Relaxed structures: P63mc BeO(11-20) on C2/c GdNbO4(110)

3 cells of BeO(11-20) on 2 of GdNbO4(110), with [1-10-1] along [1-10]; the film is strained by +3.1% and −0.9% in the plane and −0.2% along its normal. The learned potential PET-MAD placed the film on the substrate, for up to three pairs of terminations. DFT then relaxed up to 6 Å on each side of the interface, with the rest of the substrate held and the rest of the film rigid, and the same atoms of each slab alone.

The interface (72 Be, 16 Gd, 16 Nb and 136 O atoms), relaxed in r2SCAN+rVV10:
240
Lattice="-2.3486 6.1138 0 -7.8414 -6.1138 0 0 0 48" pbc="T T F"
O -6.197 -0.032 6.951
O -1.101 -0.032 6.951
Gd -7.646 -1.77 7.417
Gd -2.551 -1.77 7.417
O -6.821 -3.855 7.528
O -4.074 2.259 7.528
O -6.539 2.837 7.862
O -1.444 2.837 7.862
Nb -7.978 -5.205 8.198
Nb -5.232 0.909 8.198
O -8.979 -0.415 8.527
O -3.884 -0.415 8.527
O -6.532 -1.724 9.203
O -3.785 4.39 9.203
Nb -5.327 -3.182 9.373
Nb -2.581 2.932 9.373
O -6.339 1.056 9.788
O -1.244 1.056 9.788
O -6.493 -4.421 10.244
O -3.746 1.692 10.244
O -9.238 -2.451 10.598
O -4.143 -2.451 10.598
Gd -7.935 -0.452 10.645
Gd -2.84 -0.452 10.645
Gd -8.106 -4.032 11.846
Gd -5.359 2.081 11.846
O -6.803 -2.061 11.881
O -4.057 4.053 11.881
O -9.518 -0.102 12.279
O -4.423 -0.102 12.279
O -6.97 0.532 12.585
O -1.875 0.533 12.585
Nb -5.573 -1.406 13.093
Nb -2.827 4.708 13.093
O -4.38 -2.799 13.354
O -1.633 3.314 13.354
O -6.966 -4.013 13.851
O -4.219 2.101 13.851
Nb -8.121 0.708 14.112
Nb -3.026 0.708 14.112
O -6.724 -1.231 14.62
O -1.629 -1.231 14.62
O -9.271 -0.596 14.926
O -4.176 -0.596 14.926
Gd -8.32 -2.781 15.377
O -6.927 1.371 15.364
O -1.832 1.371 15.364
Gd -5.573 3.333 15.377
O -7.165 -4.375 16.623
Gd -5.772 -0.223 16.61
Gd -0.677 -0.223 16.61
O -4.418 1.738 16.623
O -4.82 -2.408 17.062
O -2.074 3.706 17.062
O -7.368 -1.773 17.368
O -4.621 4.34 17.368
Nb -5.971 -3.712 17.876
Nb -3.225 2.402 17.876
O -7.126 1.009 18.137
O -2.031 1.009 18.137
O -9.712 -0.205 18.634
O -4.617 -0.205 18.634
Nb -8.518 -1.598 18.895
Nb -3.424 -1.598 18.895
O -7.122 -3.537 19.403
O -4.375 2.577 19.403
O -4.574 -2.902 19.709
O -1.828 3.212 19.709
O -7.274 -0.96 20.127
O -2.294 -0.946 20.192
Gd -5.966 1.033 20.154
Gd -0.897 1.023 20.163
Gd -6.167 -2.611 21.319
O -9.907 -0.622 21.291
O -7.728 1.314 21.535
Gd -3.383 3.648 21.466
O -2.631 1.467 21.706
O -4.956 -0.459 21.755
O -7.88 -3.989 22.03
Nb -8.64 0.004 22.529
O -4.998 2.145 22.471
Nb -3.651 0.355 22.784
O -7.64 -1.603 22.891
O -2.357 -0.964 23.001
O -4.981 -2.695 23.313
O -2.203 3.647 23.558
O -7.521 -5.712 23.834
Nb -8.504 -3.618 23.775
Nb -6.093 2.229 24.033
O -7.209 0.666 24.091
Gd -6.129 -1.227 24.516
O -4.56 0.54 24.58
O -1.751 1.32 24.784
Gd -3.527 5.139 24.867
O -7.096 -3.245 24.997
O -5.339 3.549 25.14
Be -6.333 -4.002 26.292
Be -2.227 1.5 26.334
O -7.024 2.113 26.328
Be -4.286 0.099 26.358
Be -3.926 -2.556 26.463
O -8.835 -1.929 26.497
O -5.039 -1.337 26.471
O -2.735 -0.042 26.508
O -9.323 0.662 26.495
O -3.2 2.769 26.514
Be -8.391 -0.485 26.733
Be -2.396 3.932 26.986
O -4.881 1.027 27.648
Be -6.516 1.241 27.629
O -6.697 -3.047 27.721
Be -8.267 -2.902 27.723
Be -6.01 -1.53 27.744
O -7.18 -0.321 27.716
O -1.182 1.725 27.725
Be -4.217 2.544 27.72
Be -7.892 -5.547 27.765
Be -2.354 -0.861 27.807
O -5.357 3.725 27.798
O -3.065 5.087 27.807
Be -6.238 -3.892 29.066
Be -3.948 -2.546 29.104
O -8.803 -2.029 29.106
O -5.108 -1.347 29.099
Be -8.116 -0.484 29.126
O -2.804 0.014 29.118
Be -4.433 0.191 29.059
O -9.285 0.686 29.116
Be -2.113 1.548 29.083
O -6.969 2.035 29.063
O -3.272 2.725 29.121
Be -2.595 4.254 29.201
Be -7.863 -5.577 30.446
O -6.709 -3.05 30.426
Be -8.332 -2.879 30.438
Be -6.027 -1.516 30.435
Be -2.351 -0.83 30.447
O -7.19 -0.331 30.437
O -4.891 1.028 30.417
Be -6.512 1.21 30.416
O -1.181 1.709 30.434
Be -4.21 2.555 30.441
O -5.367 3.743 30.446
O -3.064 5.114 30.463
Be -6.257 -3.891 31.776
Be -3.945 -2.534 31.778
O -8.807 -2.028 31.776
O -5.103 -1.35 31.778
Be -8.125 -0.496 31.778
O -2.797 0.01 31.776
Be -4.426 0.185 31.776
O -9.283 0.688 31.778
Be -2.114 1.542 31.778
O -6.976 2.048 31.776
O -3.272 2.726 31.778
Be -2.596 4.261 31.776
Be -7.866 -5.59 33.12
O -6.718 -3.047 33.117
Be -8.347 -2.872 33.117
Be -6.035 -1.514 33.12
Be -2.337 -0.834 33.117
O -7.193 -0.331 33.12
O -4.887 1.029 33.117
Be -6.516 1.204 33.117
O -1.182 1.707 33.12
Be -4.204 2.561 33.12
O -5.362 3.745 33.12
O -3.056 5.105 33.117
Be -6.257 -3.891 34.459
Be -3.945 -2.534 34.461
O -8.807 -2.028 34.459
O -5.103 -1.35 34.461
Be -8.125 -0.496 34.461
O -2.797 0.01 34.459
Be -4.426 0.185 34.459
O -9.283 0.688 34.461
Be -2.114 1.542 34.461
O -6.976 2.048 34.459
O -3.272 2.726 34.461
Be -2.596 4.261 34.459
Be -7.866 -5.59 35.802
O -6.718 -3.047 35.8
Be -8.347 -2.872 35.8
Be -6.035 -1.514 35.802
Be -2.337 -0.834 35.8
O -7.193 -0.331 35.802
O -4.887 1.029 35.8
Be -6.516 1.204 35.8
O -1.182 1.707 35.802
Be -4.204 2.561 35.802
O -5.362 3.745 35.802
O -3.056 5.105 35.8
Be -6.257 -3.891 37.141
Be -3.945 -2.534 37.144
O -8.807 -2.028 37.141
O -5.103 -1.35 37.144
Be -8.125 -0.496 37.144
O -2.797 0.01 37.141
Be -4.426 0.185 37.141
O -9.283 0.688 37.144
Be -2.114 1.542 37.144
O -6.976 2.048 37.141
O -3.272 2.726 37.144
Be -2.596 4.261 37.141
Be -7.868 -5.589 38.461
O -6.713 -3.048 38.473
Be -8.342 -2.878 38.457
Be -6.037 -1.513 38.461
Be -2.332 -0.84 38.457
O -7.199 -0.33 38.474
O -4.882 1.027 38.473
Be -6.511 1.198 38.457
O -1.189 1.708 38.474
Be -4.206 2.562 38.461
O -5.368 3.746 38.474
O -3.051 5.103 38.473
O -8.805 -2.03 39.834
O -5.099 -1.342 39.831
O -2.794 0.008 39.834
O -9.279 0.696 39.831
O -6.974 2.046 39.834
O -3.268 2.734 39.831
Be -6.237 -3.888 39.864
Be -3.958 -2.524 39.86
Be -8.137 -0.486 39.86
Be -4.406 0.188 39.864
Be -2.127 1.552 39.86
Be -2.575 4.263 39.864
Be -8.241 -3.059 40.934
Be -6.237 -1.54 40.932
Be -2.231 -1.021 40.934
Be -0.226 0.498 40.932
Be -6.41 1.017 40.934
Be -4.406 2.536 40.932
O -6.722 -2.979 41.112
O -7.148 -0.309 41.111
O -4.891 1.097 41.112
O -1.137 1.728 41.111
O -5.317 3.767 41.111
O -3.06 5.173 41.112

The strained slab of P63mc BeO(11-20) alone (72 Be and 72 O atoms), relaxed in r2SCAN+rVV10:
144
Lattice="-2.3486 6.1138 0 -7.8414 -6.1138 0 0 0 28" pbc="T T F"
O -8.804 -1.964 6.671
O -5.046 -1.334 6.674
O -2.793 0.074 6.671
O -9.225 0.704 6.674
O -6.973 2.112 6.671
O -3.215 2.741 6.674
Be -6.142 -4.081 6.843
Be -4.136 -2.564 6.845
Be -8.315 -0.526 6.845
Be -4.311 -0.006 6.843
Be -2.305 1.512 6.845
Be -2.481 4.071 6.843
Be -7.867 -5.583 7.918
O -6.706 -3.054 7.947
Be -8.316 -2.87 7.912
Be -6.036 -1.507 7.918
Be -2.306 -0.833 7.912
O -4.875 1.022 7.946
Be -6.485 1.205 7.912
Be -4.205 2.569 7.918
O -3.045 5.098 7.947
O -7.181 -0.328 7.952
O -1.17 1.71 7.952
O -5.35 3.748 7.952
Be -6.242 -3.896 9.325
Be -3.934 -2.532 9.326
O -8.793 -2.032 9.312
O -5.1 -1.352 9.313
Be -8.114 -0.494 9.326
O -2.783 0.006 9.312
Be -4.411 0.181 9.325
O -9.28 0.685 9.314
Be -2.103 1.544 9.326
O -6.962 2.044 9.312
O -3.269 2.723 9.314
Be -2.58 4.256 9.325
Be -7.854 -5.591 10.647
O -6.708 -3.049 10.648
Be -8.333 -2.871 10.644
Be -6.023 -1.515 10.646
Be -2.323 -0.833 10.644
O -4.877 1.027 10.648
Be -6.502 1.205 10.644
Be -4.192 2.561 10.646
O -3.046 5.103 10.648
O -7.182 -0.331 10.65
O -1.172 1.707 10.65
O -5.351 3.745 10.65
Be -6.247 -3.893 11.986
Be -3.935 -2.535 11.988
O -8.797 -2.03 11.986
O -5.093 -1.351 11.988
Be -8.114 -0.497 11.988
O -2.786 0.008 11.986
Be -4.416 0.183 11.986
O -9.272 0.686 11.988
Be -2.104 1.54 11.988
O -6.966 2.046 11.986
O -3.262 2.724 11.988
Be -2.585 4.259 11.986
Be -7.856 -5.592 13.329
O -6.707 -3.049 13.327
Be -8.337 -2.874 13.327
Be -6.025 -1.516 13.329
Be -2.326 -0.836 13.327
O -7.182 -0.333 13.329
O -4.876 1.027 13.327
Be -6.506 1.202 13.327
O -1.172 1.705 13.329
Be -4.194 2.559 13.329
O -5.351 3.743 13.329
O -3.045 5.103 13.327
Be -6.247 -3.893 14.668
Be -3.935 -2.535 14.671
O -8.797 -2.03 14.668
O -5.093 -1.351 14.671
Be -8.114 -0.497 14.671
O -2.786 0.008 14.668
Be -4.416 0.183 14.668
O -9.272 0.686 14.671
Be -2.104 1.54 14.671
O -6.966 2.046 14.668
O -3.262 2.724 14.671
Be -2.585 4.259 14.668
Be -7.856 -5.592 16.012
O -6.707 -3.049 16.009
Be -8.337 -2.874 16.01
Be -6.025 -1.516 16.012
Be -2.326 -0.836 16.01
O -7.182 -0.333 16.012
O -4.876 1.027 16.009
Be -6.506 1.202 16.01
O -1.172 1.705 16.012
Be -4.194 2.559 16.012
O -5.351 3.743 16.012
O -3.045 5.103 16.009
Be -6.247 -3.893 17.351
Be -3.935 -2.535 17.353
O -8.797 -2.03 17.351
O -5.093 -1.351 17.353
Be -8.114 -0.497 17.353
O -2.786 0.008 17.351
Be -4.416 0.183 17.351
O -9.272 0.686 17.353
Be -2.104 1.54 17.353
O -6.966 2.046 17.351
O -3.262 2.724 17.353
Be -2.585 4.259 17.351
Be -7.857 -5.591 18.67
O -6.703 -3.05 18.683
Be -8.332 -2.88 18.667
Be -6.026 -1.515 18.67
Be -2.321 -0.842 18.667
O -7.189 -0.332 18.684
O -4.872 1.026 18.683
Be -6.501 1.196 18.667
O -1.178 1.706 18.684
Be -4.196 2.561 18.67
O -5.358 3.744 18.684
O -3.041 5.101 18.683
O -8.794 -2.032 20.044
O -5.089 -1.343 20.041
O -2.784 0.006 20.044
O -9.268 0.694 20.041
O -6.964 2.044 20.044
O -3.258 2.732 20.041
Be -6.226 -3.89 20.074
Be -3.947 -2.526 20.069
Be -8.127 -0.488 20.069
Be -4.395 0.186 20.074
Be -2.116 1.55 20.069
Be -2.564 4.262 20.074
Be -8.23 -3.061 21.144
Be -6.226 -1.542 21.142
Be -2.22 -1.023 21.144
Be -0.216 0.496 21.142
Be -6.4 1.015 21.144
Be -4.395 2.534 21.142
O -6.711 -2.981 21.321
O -7.137 -0.311 21.32
O -4.88 1.095 21.321
O -1.127 1.727 21.32
O -5.306 3.765 21.32
O -3.05 5.171 21.321
